Relaxed point defects in MnFe7 (I4/mmm)

Each is one defect in a periodic cell, named by the atoms that it adds and removes. Nearby atoms may have rearranged, and its site needn't be the most stable one. Unless it was free, the lattice is the bulk crystal's, which may come from another functional.

One Fe vacancy (Fe62Mn9, net moment 199.5 μB), relaxed in r2SCAN:
71
Lattice="-6.1466 -6.1466 -5.8069 -6.1466 6.1466 -5.8069 6.1466 6.1466 -5.8069" pbc="T T T"
Fe -8.201 4.089 -14.491
Fe -4.092 4.089 -14.491
Fe -6.147 4.112 -13.162
Fe -4.113 6.166 -13.151
Fe -8.193 2.049 -13.111
Fe -4.1 2.049 -13.111
Fe -2.018 4.083 -13.066
Fe -2.075 8.195 -13.132
Fe -6.147 2.049 -11.616
Fe -2.025 2.049 -11.567
Mn -8.152 4.11 -11.634
Mn -4.142 4.11 -11.634
Fe -6.147 6.136 -11.628
Fe -2.083 6.17 -11.617
Mn -4.089 8.195 -11.605
Mn 0 0.285 -11.446
Mn 0 3.813 -11.446
Fe 0 6.078 -10.151
Fe 0 10.313 -10.151
Fe -10.173 -0.085 -10.13
Fe -2.12 -0.085 -10.13
Fe -6.147 0.002 -10.085
Fe -8.19 2.049 -10.101
Fe -4.103 2.049 -10.101
Fe -6.147 4.096 -10.085
Fe -2.12 4.183 -10.13
Fe -4.11 6.148 -10.108
Fe -2.048 8.195 -10.108
Fe 0 0.117 -8.789
Fe -1.928 2.049 -8.839
Fe 1.928 2.049 -8.839
Fe 0 3.981 -8.789
Fe 0 8.195 -8.752
Fe -6.147 -2.048 -8.702
Fe -8.176 -0.008 -8.708
Fe -4.117 -0.008 -8.708
Fe -8.176 4.106 -8.708
Fe -4.117 4.106 -8.708
Fe -2.054 6.155 -8.684
Fe 2.054 6.155 -8.684
Fe -4.078 8.195 -8.731
Fe -6.147 2.049 -8.64
Fe -6.147 -4.098 -7.418
Fe 0 6.132 -7.355
Fe -4.129 -2.064 -7.259
Fe -2.033 0.02 -7.344
Fe -4.071 2.049 -7.325
Fe 0 2.049 -7.25
Fe -2.033 4.078 -7.344
Fe 2.033 4.078 -7.344
Fe -4.129 6.161 -7.259
Fe 4.129 6.161 -7.259
Fe -6.147 -0.068 -7.236
Fe -6.147 4.166 -7.236
Fe -4.122 -4.098 -5.76
Fe -4.064 0.024 -5.81
Mn -6.147 2.049 -5.812
Mn -2.057 2.049 -5.799
Fe -4.064 4.074 -5.81
Fe 0 4.109 -5.821
Fe 4.064 4.074 -5.81
Mn -2.005 6.134 -5.827
Mn 2.005 6.134 -5.827
Fe -4.026 -1.964 -4.323
Fe -2.037 0.001 -4.301
Fe -4.098 2.049 -4.301
Fe 0 2.049 -4.308
Fe -2.037 4.097 -4.301
Fe 2.037 4.097 -4.301
Fe 0 -0.001 -2.895
Fe -2.068 2.049 -2.924
